Relaxed structures from a DFT study of the reaction O-Zr(NMe2)3* + H2O → O-Zr(NMe2)2(OH)* + HNMe2 (co-reactant's ligand exchange; following O-H* + Zr(NMe2)4 → O-Zr(NMe2)3* + HNMe2; the grafted Zr is bonded to one O and one OH of the surface) on α-cristobalite SiO2(101) with 4.9 single silanols per nm²

They can include metastable forms and reference structures, such as a clean host or a free molecule. Learned potentials proposed many of the starting structures, and made any amorphous part.

A slab (C4H28N2O65Si32Zr), relaxed in r2SCAN+rVV10 with the first 40 atoms held:
132
Lattice="12.8567 0 0 -2.0524 12.6918 0 0 0 25" pbc="T T F"
H 7.08 2.814 6
H 3.353 5.987 6
H -0.375 9.16 6
H 8.755 12.333 6
H 1.73 0.184 6.474
H 10.859 3.357 6.474
H 7.132 6.53 6.474
H 3.405 9.703 6.474
O 5.86 1.102 7.332
O 2.133 4.275 7.332
O 11.262 7.448 7.332
O 7.535 10.621 7.332
Si 6.589 2.542 7.355
Si 2.862 5.715 7.355
Si -0.866 8.888 7.355
Si 8.264 12.061 7.355
Si 2.254 0.294 7.843
O 9.266 0.518 7.774
Si 11.383 3.467 7.843
O 5.539 3.691 7.774
Si 7.656 6.64 7.843
O 1.812 6.864 7.774
Si 3.929 9.813 7.843
O 10.942 10.037 7.774
O 0 2.816 7.898
O 9.129 5.989 7.898
O 5.402 9.162 7.898
O 1.675 12.335 7.898
Si 5.232 0.017 8.345
O 2.383 1.84 8.29
Si 1.505 3.19 8.345
O 11.512 5.013 8.29
Si 10.634 6.363 8.345
O 7.785 8.186 8.29
Si 6.907 9.536 8.345
O 4.058 11.358 8.29
O 7.806 2.577 8.414
O 4.078 5.75 8.414
O 0.351 8.923 8.414
O 9.48 12.096 8.414
Si 9.102 1.721 8.845
O 10.407 2.672 8.866
Si 5.378 4.891 8.851
O 6.679 5.85 8.863
Si 1.651 8.065 8.859
O 2.955 9.018 8.863
Si 10.781 11.24 8.856
O -0.773 12.192 8.864
O 5.287 0.678 9.797
O 1.564 3.792 9.848
O 10.662 7.002 9.824
O 6.862 10.183 9.835
O 8.883 1.142 10.338
O 5.197 4.3 10.341
O 1.462 7.501 10.362
O 10.577 10.693 10.364
Si 4.559 0.438 11.204
O 0.065 2.14 11.218
O 9.182 5.345 11.228
O 1.789 11.683 11.209
Si 0.912 3.525 11.299
Si 9.996 6.747 11.264
O 5.481 8.518 11.312
Si 6.251 9.939 11.311
O 3.539 1.649 11.466
O -0.084 4.758 11.629
O 8.994 7.963 11.612
O 5.228 11.121 11.758
Si 9.392 1.362 11.855
Si 5.648 4.502 11.881
Si 1.928 7.72 11.903
Si 11.087 10.877 11.894
O 10.847 0.714 12.066
O 7.132 3.903 12.143
O -0.294 10.28 12.087
O 9.526 2.926 12.232
O 3.394 7.089 12.15
O 5.743 0.544 12.311
O 5.765 6.067 12.254
O 2.049 9.278 12.284
O -1.684 12.438 12.324
Si 12.379 1.118 12.352
Si 8.678 4.296 12.359
O 11.156 6.722 12.388
Si 4.941 7.447 12.414
O 7.462 9.973 12.383
Si 1.25 10.683 12.39
O 2.007 3.444 12.493
Si 8.768 9.094 12.749
O 8.345 0.608 12.836
Si 3.388 2.611 12.78
O 4.607 3.705 12.82
Si -0.36 5.888 12.753
O 0.874 6.925 12.847
O 10.051 10.072 12.848
Si 4.979 12.368 12.75
O 12.495 1.854 13.808
O 8.914 4.957 13.835
O 1.488 11.401 13.794
O 5.154 8.056 13.904
O 3.385 1.723 14.098
H 9.835 4.957 14.136
H 6.592 2.305 14.182
O -0.708 5.157 14.171
H 6.069 8.137 14.201
O 8.409 8.379 14.17
O 4.443 11.984 14.246
H 0.473 1.723 14.273
H -0.411 4.243 14.254
H 8.761 7.494 14.315
H 1.413 0.011 14.822
H 4.806 11.387 14.907
Zr 4.225 0.043 15.143
C 6.723 2.298 15.263
H 7.445 1.528 15.531
H 4.764 2.694 15.585
H 7.113 3.275 15.569
C 1.363 -0.001 15.913
N 5.436 2.004 15.913
H -1.246 11.785 16.191
H 0.772 0.864 16.257
O 3.302 11.784 16.518
N 0.642 12.688 16.486
H 3.008 11.362 17.325
C 5.546 2.102 17.374
H 6.181 1.293 17.733
H 5.976 3.063 17.677
H 4.559 1.994 17.822
C 0.6 12.463 17.91
H 0.154 11.487 18.155
H 1.601 12.502 18.341
H 2.047 0.537 18.417
